Relaxed surfaces of Fe4As2B (I4/mcm)

Miller indices refer to the conventional cell with roughly a = 9.0 Å, c = 4.2 Å. A slab's termination, or an adsorbate's site, needn't be the most stable one. Unless it was free, the lattice is the bulk crystal's, which may come from another functional.

A (110) slab (16 As, 8 B and 32 Fe atoms, net moment 78.9 μB), relaxed in r2SCAN:
56
Lattice="4.1666 0 0 0 12.8121 0 0 0 26.9521" pbc="T T F"
As 0 7.333 7.09
As 0 11.886 7.09
As 0 3.203 8.525
Fe 2.083 7.055 8.451
Fe 2.083 12.163 8.451
Fe 0 0.815 8.637
Fe 0 5.591 8.637
As 2.083 9.609 8.804
Fe 2.083 1.851 9.509
Fe 2.083 4.555 9.509
Fe 0 8.167 9.482
Fe 0 11.051 9.482
B 1.119 0.016 10.265
B 3.048 0.016 10.265
B 1.119 6.39 10.265
B 3.048 6.39 10.265
Fe 0 1.822 10.973
Fe 0 4.584 10.973
Fe 2.083 8.234 10.978
Fe 2.083 10.984 10.978
As 2.083 3.203 11.641
As 0 9.609 11.575
Fe 0 7.146 12
Fe 0 12.072 12
Fe 2.083 0.756 12.05
Fe 2.083 5.65 12.05
As 0 1.301 13.479
As 0 5.105 13.479
As 2.083 7.707 13.473
As 2.083 11.511 13.473
Fe 0 7.162 14.902
Fe 0 12.056 14.902
Fe 2.083 0.74 14.952
Fe 2.083 5.666 14.952
As 0 9.609 15.311
As 2.083 3.203 15.377
Fe 0 1.828 15.974
Fe 0 4.578 15.974
Fe 2.083 8.228 15.979
Fe 2.083 10.99 15.979
B 0.965 6.422 16.687
B 3.202 6.422 16.687
B 0.965 12.796 16.687
B 3.202 12.796 16.687
Fe 0 8.257 17.443
Fe 0 10.961 17.443
Fe 2.083 1.761 17.47
Fe 2.083 4.645 17.47
As 0 3.203 18.148
Fe 2.083 7.221 18.315
Fe 2.083 11.997 18.315
As 2.083 9.609 18.427
Fe 0 0.649 18.501
Fe 0 5.757 18.501
As 2.083 0.926 19.862
As 2.083 5.48 19.862

A (001) slab (20 As, 10 B and 40 Fe atoms, net moment 99.8 μB), relaxed in r2SCAN:
70
Lattice="9.0595 0 0 0 9.0595 0 0 0 24.5565" pbc="T T F"
B 0 0 7.535
As 3.037 1.506 7.864
As 7.553 3.037 7.864
As 1.506 6.023 7.864
As 6.023 7.553 7.864
Fe 7.27 0.618 8.173
Fe 0.618 1.789 8.173
Fe 5.14 2.844 8.185
Fe 2.844 3.92 8.185
Fe 6.216 5.14 8.185
Fe 3.92 6.216 8.185
Fe 8.442 7.27 8.173
Fe 1.789 8.442 8.173
B 0 0 9.37
B 4.53 4.53 9.353
As 5.767 1.242 10.116
As 1.242 3.293 10.116
As 7.818 5.767 10.116
As 3.293 7.818 10.116
Fe 1.798 0.838 10.2
Fe 8.222 1.798 10.2
Fe 3.716 2.733 10.219
Fe 6.327 3.716 10.219
Fe 2.733 5.344 10.219
Fe 5.344 6.327 10.219
Fe 0.838 7.261 10.2
Fe 7.261 8.222 10.2
B 0 0 11.278
B 4.53 4.53 11.276
Fe 7.216 0.708 12.278
As 3.189 1.334 12.278
Fe 0.708 1.843 12.278
Fe 5.251 2.685 12.278
As 7.725 3.189 12.278
Fe 2.685 3.808 12.278
Fe 6.375 5.251 12.278
As 1.334 5.871 12.278
Fe 3.808 6.375 12.278
Fe 8.352 7.216 12.278
As 5.871 7.725 12.278
Fe 1.843 8.352 12.278
B 0 0 13.278
B 4.53 4.53 13.28
Fe 3.716 2.733 14.337
Fe 6.327 3.716 14.337
Fe 2.733 5.344 14.337
Fe 5.344 6.327 14.337
Fe 1.798 0.838 14.357
As 5.767 1.242 14.441
Fe 8.222 1.798 14.357
As 1.242 3.293 14.441
As 7.818 5.767 14.441
Fe 0.838 7.261 14.357
As 3.293 7.818 14.441
Fe 7.261 8.222 14.357
B 0 0 15.187
B 4.53 4.53 15.203
Fe 7.27 0.618 16.384
Fe 0.618 1.789 16.384
Fe 5.14 2.844 16.371
Fe 2.844 3.92 16.371
Fe 6.216 5.14 16.371
Fe 3.92 6.216 16.371
Fe 8.442 7.27 16.384
Fe 1.789 8.442 16.384
As 3.037 1.506 16.692
As 7.553 3.037 16.692
As 1.506 6.023 16.692
As 6.023 7.553 16.692
B 0 0 17.021

A (211) slab (16 As, 8 B and 32 Fe atoms, net moment 79.4 μB), relaxed in r2SCAN:
56
Lattice="6.7363 0 0 -1.9329 8.7386 0 0 0 26.1187" pbc="T T F"
As 3.694 4.865 7.124
Fe -0.725 5.811 7.518
As -1.596 8.159 7.662
B 0.295 4.069 8.231
Fe 2.231 3.239 8.251
Fe 0.05 1.893 8.455
Fe 1.713 5.573 8.612
Fe 5.063 3.794 8.843
Fe 4.384 6.207 9.239
Fe 0.088 7.431 9.212
As 2.057 1.177 9.574
B -0.292 5.353 9.55
As 2.437 7.688 9.81
Fe 0.731 3.491 10.238
Fe 4.789 8.527 10.208
As 3.076 4.373 10.371
As 5.384 2.019 10.476
B -0.966 6.682 10.926
Fe 1.105 5.898 11.121
Fe 5.386 4.56 11.264
Fe 0.419 8.308 11.541
Fe 3.726 6.481 11.7
Fe 0.714 1.465 11.954
Fe 5.052 0.16 12.1
B -1.612 8.067 12.354
As 0.647 3.989 12.676
As 3.033 1.635 12.86
Fe -0.596 6.255 13.045
Fe 5.4 2.484 13.074
As 1.77 7.104 13.259
As 4.157 4.75 13.443
B 6.415 0.671 13.764
Fe -0.249 8.578 14.019
Fe 4.089 7.273 14.165
Fe 1.077 2.258 14.419
Fe 4.384 0.431 14.577
Fe -0.583 4.179 14.855
Fe 3.698 2.841 14.998
B 5.77 2.057 15.192
As -0.581 6.72 15.643
As 1.728 4.366 15.748
Fe 0.015 0.212 15.911
Fe 4.072 5.247 15.881
As 2.366 1.05 16.308
As 2.746 7.562 16.545
B 5.096 3.386 16.568
Fe 4.716 1.307 16.906
Fe 0.42 2.531 16.88
Fe -0.259 4.944 17.275
Fe 3.09 3.165 17.506
Fe 4.753 6.845 17.664
B 4.508 4.669 17.888
Fe 2.573 5.499 17.868
As 6.4 0.58 18.457
Fe 5.528 2.928 18.601
As 1.109 3.874 18.994

A (001) slab (20 As, 10 B and 40 Fe atoms, net moment 99.9 μB), relaxed in r2SCAN with the first 28 atoms held:
70
Lattice="9.0595 0 0 0 9.0595 0 0 0 23.5148" pbc="T T F"
Fe 7.269 0.739 10.195
As 3.207 1.323 10.195
Fe 0.739 1.79 10.195
Fe 5.268 2.74 10.195
As 7.737 3.207 10.195
Fe 2.74 3.791 10.195
Fe 6.32 5.268 10.195
As 1.323 5.853 10.195
Fe 3.791 6.32 10.195
Fe 8.321 7.269 10.195
As 5.853 7.737 10.195
Fe 1.79 8.321 10.195
B 0 0 11.237
B 4.53 4.53 11.237
Fe 1.79 0.739 12.278
As 5.853 1.323 12.278
Fe 8.321 1.79 12.278
Fe 3.791 2.74 12.278
As 1.323 3.207 12.278
Fe 6.32 3.791 12.278
Fe 2.74 5.268 12.278
As 7.737 5.853 12.278
Fe 5.268 6.32 12.278
Fe 0.739 7.269 12.278
As 3.207 7.737 12.278
Fe 7.269 8.321 12.278
B 0 0 13.32
B 4.53 4.53 13.32
B 0 0 7.493
B 4.53 4.53 7.493
As 5.946 1.416 7.942
As 1.416 3.113 7.942
As 7.643 5.946 7.942
As 3.113 7.643 7.942
Fe 1.766 0.687 8.16
Fe 8.373 1.766 8.16
Fe 3.843 2.764 8.16
Fe 6.296 3.843 8.16
Fe 2.764 5.217 8.16
Fe 5.217 6.296 8.16
Fe 0.687 7.294 8.16
Fe 7.294 8.373 8.16
B 0 0 9.318
B 4.53 4.53 9.318
Fe 7.286 0.83 14.366
As 3.307 1.223 14.423
Fe 0.83 1.773 14.366
Fe 5.36 2.756 14.366
As 7.837 3.307 14.423
Fe 2.756 3.7 14.366
Fe 6.303 5.36 14.366
As 1.223 5.752 14.423
Fe 3.7 6.303 14.366
Fe 8.229 7.286 14.366
As 5.752 7.837 14.423
Fe 1.773 8.229 14.366
B 0 0 15.347
B 4.53 4.53 15.347
Fe 1.787 0.605 16.343
Fe 8.454 1.787 16.343
Fe 3.924 2.742 16.343
Fe 6.317 3.924 16.343
Fe 2.742 5.135 16.343
Fe 5.135 6.317 16.343
Fe 0.605 7.272 16.343
Fe 7.272 8.454 16.343
As 6.065 1.535 16.778
As 1.535 2.994 16.778
As 7.524 6.065 16.778
As 2.994 7.524 16.778

A (101) slab (12 As, 6 B and 24 Fe atoms, net moment 59.9 μB), relaxed in r2SCAN:
42
Lattice="6.7363 0 0 0.6443 6.7054 0 0 0 24.8791" pbc="T T F"
As 5.028 0.448 7.244
Fe 1.299 3.505 7.278
Fe 3.53 2.344 7.648
As 3.188 4.812 7.835
B 1.589 1.536 7.962
Fe 1.233 6.33 7.98
Fe 6.364 2.061 8.413
Fe 3.01 0.309 8.919
As 6.644 4.408 9.047
Fe 2.008 2.942 9.52
B 0.989 0.922 9.661
Fe 5.672 0.057 9.781
As 4.341 2.167 9.999
Fe 1.989 5.504 10.183
Fe 6.681 2.399 10.906
As 4.317 5.738 11.067
Fe 2.372 1.142 11.328
B 0.34 0.318 11.463
Fe 6.689 5.071 11.64
As 1.943 3.531 11.93
Fe 5.049 0.862 12.139
Fe 2.332 5.843 12.741
As 5.438 3.174 12.95
Fe 0.691 1.635 13.239
B 7.041 6.387 13.416
Fe 5.009 5.563 13.552
As 3.064 0.968 13.813
Fe 0.699 4.306 13.973
Fe 5.392 1.202 14.696
As 3.04 4.539 14.88
Fe 1.708 6.648 15.098
B 6.391 5.784 15.218
Fe 5.373 3.764 15.36
As 0.737 2.297 15.832
Fe 4.371 6.396 15.96
Fe 1.017 4.644 16.466
Fe 6.148 0.376 16.9
B 5.791 5.169 16.917
As 4.193 1.894 17.044
Fe 3.85 4.362 17.231
Fe 6.082 3.201 17.601
As 2.352 6.257 17.635

A (301) slab (20 As, 10 B and 40 Fe atoms, net moment 98.7 μB), relaxed in r2SCAN:
70
Lattice="8.9498 0 0 4.3645 7.8134 0 0 0 26.8195" pbc="T T F"
As 6.695 0.464 7.234
Fe 9.141 0.988 7.337
Fe 6.244 6.984 8.016
Fe 4.187 0.463 8.08
B 2.147 1.213 8.148
As 10.939 4.832 8.299
As 5.093 4.794 8.371
Fe 12.713 6.772 8.367
Fe 3.452 2.847 8.834
Fe 9.963 2.653 9.179
B 0.762 0.463 9.303
Fe 7.742 1.31 9.283
As 8.102 6.245 9.425
Fe 10.566 7.109 9.531
As 5.307 1.625 9.86
Fe 2.813 0.733 10.13
Fe 3.437 5.19 10.335
Fe 5.642 6.452 10.355
B 12.591 7.374 10.456
As 8.011 3.235 10.681
Fe 9.888 4.98 10.704
As 2.429 2.958 11.172
Fe 9.479 1.212 11.293
Fe 6.964 0.903 11.632
B 11.15 6.542 11.577
Fe 9.121 7.438 11.555
Fe 7.692 5.357 11.935
As 5.205 4.583 11.979
As 6.652 7.595 12.369
Fe 4.194 6.835 12.467
Fe 9.476 3.493 12.789
Fe 2.726 4.808 12.793
B 9.673 5.681 12.798
Fe 6.98 3.248 13.146
As 5.076 1.451 13.227
As 8.459 1.24 13.593
Fe 10.919 7.256 13.674
B 8.227 4.824 14.021
Fe 6.224 5.697 14.026
Fe 8.424 7.012 14.031
Fe 4.756 3.67 14.353
As 2.298 2.909 14.45
As 3.745 5.922 14.84
Fe 10.208 5.147 14.885
Fe 6.571 1.787 15.188
B 6.75 3.963 15.242
Fe 8.778 3.066 15.265
Fe 4.056 1.479 15.526
As 6.52 7.547 15.648
Fe 8.011 5.524 16.115
As 9.888 7.269 16.138
B 5.308 3.13 16.363
Fe 3.307 4.052 16.465
Fe 5.513 5.315 16.485
Fe 1.772 1.958 16.69
As 8.228 1.065 16.959
Fe 7.334 3.395 17.288
As 9.797 4.259 17.395
Fe 5.793 1.38 17.536
B 3.824 2.228 17.517
Fe 3.572 0.038 17.64
Fe 5.498 7.657 17.986
As 3.856 5.71 18.448
Fe 5.187 3.733 18.452
As 6.96 5.673 18.521
B 2.438 1.478 18.671
Fe 9.348 2.228 18.74
Fe 2.705 3.52 18.804
Fe 4.395 1.702 19.483
As 6.84 2.227 19.586

A (321) slab (20 As, 10 B and 40 Fe atoms, net moment 99 μB), relaxed in r2SCAN with the first 29 atoms held:
70
Lattice="6.7363 0 0 -3.2214 11.7967 0 0 0 26.2409" pbc="T T F"
Fe 3.103 8.409 11.03
As 5.469 1.393 11.193
Fe 5.385 3.978 11.179
Fe 3.747 5.938 11.202
B -1.611 7.638 11.416
As 1.113 10.025 11.373
Fe 3.452 10.911 11.404
Fe -0.581 6.028 12.505
As 1.757 6.914 12.535
B -2.255 9.301 12.492
Fe 0.707 1.164 12.729
As 0.623 3.749 12.716
Fe -0.877 11.001 12.706
Fe -0.233 8.53 12.879
Fe 1.815 11.736 13.181
As 4.181 4.721 13.344
Fe 4.096 7.305 13.331
Fe 2.459 9.265 13.354
As 3.046 1.555 13.525
Fe 5.385 2.441 13.555
B -2.899 10.965 13.568
B 6.414 0.832 14.644
Fe -1.87 9.355 14.656
As 0.469 10.241 14.687
Fe 1.056 2.532 14.858
Fe -0.581 4.491 14.881
As -0.666 7.076 14.868
Fe 1.7 0.061 15.031
Fe 3.747 3.267 15.333
As 3.656 3.39 7.129
Fe -0.768 4.132 7.357
B 0.328 2.73 8.433
Fe 1.686 4.386 8.439
Fe 0.007 6.253 8.512
Fe 2.276 2.031 8.635
Fe 4.358 5.142 8.892
As 2.356 6.861 8.87
As 3.828 9.967 9.008
Fe 5.045 2.639 9.075
Fe 0.039 0.718 9.196
Fe -2.015 7.605 9.314
B -0.313 4.312 9.364
As 2.063 0.3 10.399
As 3.061 3.599 10.424
B -0.988 6.003 10.364
Fe 0.759 2.705 10.497
Fe 0.428 7.669 10.526
Fe -1.205 9.596 10.648
Fe 1.095 5.248 10.734
Fe 4.37 0.793 15.493
Fe 2.81 10.674 15.472
As 1.74 4.9 15.618
Fe 4.052 5.784 15.58
As 2.763 8.153 15.609
B 5.789 2.493 15.691
B 5.106 4.171 16.721
Fe 0.103 0.913 16.795
Fe -1.979 7.774 16.878
As 2.411 1.763 17.008
Fe -0.243 5.885 16.97
As -2.049 10.32 17.008
Fe 0.439 3.43 17.171
Fe 2.551 6.507 17.422
Fe 4.729 2.214 17.519
B 4.506 5.739 17.64
As 1.699 11.525 17.647
Fe 3.083 4.16 17.656
Fe 5.537 4.259 18.752
As 1.094 5.231 18.918
As -0.28 2.006 19.102
